Relaxed structures: SrIr3B2

In SrIr3B2, every Sr atom was replaced by Sc or Lu. Each began in the structure of SrIr3B2, and the atoms and the lattice relaxed within its symmetry.

SrIr3B2 (P6/mmm), relaxed in optB88-vdW (VASP):
{"group": "P6/mmm", "cell": {"a": 5.732, "c": 2.96}, "sites": [["B", "2c", "1/3", "2/3", 0], ["Ir", "3g", 0, 0.5, 0.5], ["Sr", "1a", 0, 0, 0]]}

SrIr3B2 (P6/mmm), relaxed in r2SCAN+SOC (our DFT code):
{"group": "P6/mmm", "cell": {"a": 5.683, "c": 2.936}, "sites": [["B", "2c", "1/3", "2/3", 0], ["Ir", "3g", 0, 0.5, 0.5], ["Sr", "1a", 0, 0, 0]]}

SrIr3B2 (P6/mmm), relaxed in OFR2 (VASP):
{"group": "P6/mmm", "cell": {"a": 5.68, "c": 2.936}, "sites": [["B", "2c", "1/3", "2/3", 0], ["Ir", "3g", 0, 0.5, 0.5], ["Sr", "1a", 0, 0, 0]]}

SrIr3B2 (P6/mmm), relaxed in HSE06 (our DFT code):
{"group": "P6/mmm", "cell": {"a": 5.67, "c": 2.918}, "sites": [["B", "2c", "1/3", "2/3", 0], ["Ir", "3g", 0, 0.5, 0.5], ["Sr", "1a", 0, 0, 0]]}

ScIr3B2 (P6/mmm), relaxed in r2SCAN (our DFT code):
{"group": "P6/mmm", "cell": {"a": 5.539, "c": 2.902}, "sites": [["B", "2c", "1/3", "2/3", 0], ["Ir", "3g", 0, 0.5, 0.5], ["Sc", "1a", 0, 0, 0]]}

ScIr3B2 (P6/mmm), relaxed in PBEsol (our DFT code):
{"group": "P6/mmm", "cell": {"a": 5.517, "c": 2.892}, "sites": [["B", "2c", "1/3", "2/3", 0], ["Ir", "3g", 0, 0.5, 0.5], ["Sc", "1a", 0, 0, 0]]}

ScIr3B2 (P6/mmm), relaxed in r2SCAN+SOC (our DFT code):
{"group": "P6/mmm", "cell": {"a": 5.536, "c": 2.903}, "sites": [["B", "2c", "1/3", "2/3", 0], ["Ir", "3g", 0, 0.5, 0.5], ["Sc", "1a", 0, 0, 0]]}

ScIr3B2 (P6/mmm), relaxed in OFR2 (VASP):
{"group": "P6/mmm", "cell": {"a": 5.534, "c": 2.907}, "sites": [["B", "2c", "1/3", "2/3", 0], ["Ir", "3g", 0, 0.5, 0.5], ["Sc", "1a", 0, 0, 0]]}

ScIr3B2 (P6/mmm), relaxed in HSE06 (our DFT code):
{"group": "P6/mmm", "cell": {"a": 5.518, "c": 2.895}, "sites": [["B", "2c", "1/3", "2/3", 0], ["Ir", "3g", 0, 0.5, 0.5], ["Sc", "1a", 0, 0, 0]]}

LuIr3B2 (P6/mmm), relaxed in r2SCAN (our DFT code):
{"group": "P6/mmm", "cell": {"a": 5.42, "c": 3.104}, "sites": [["B", "2c", "1/3", "2/3", 0], ["Ir", "3g", 0, 0.5, 0.5], ["Lu", "1a", 0, 0, 0]]}

LuIr3B2 (P6/mmm), relaxed in optB88-vdW (VASP):
{"group": "P6/mmm", "cell": {"a": 5.44, "c": 3.159}, "sites": [["B", "2c", "1/3", "2/3", 0], ["Ir", "3g", 0, 0.5, 0.5], ["Lu", "1a", 0, 0, 0]]}

LuIr3B2 (P6/mmm), relaxed in OFR2 (VASP):
{"group": "P6/mmm", "cell": {"a": 5.392, "c": 3.135}, "sites": [["B", "2c", "1/3", "2/3", 0], ["Ir", "3g", 0, 0.5, 0.5], ["Lu", "1a", 0, 0, 0]]}
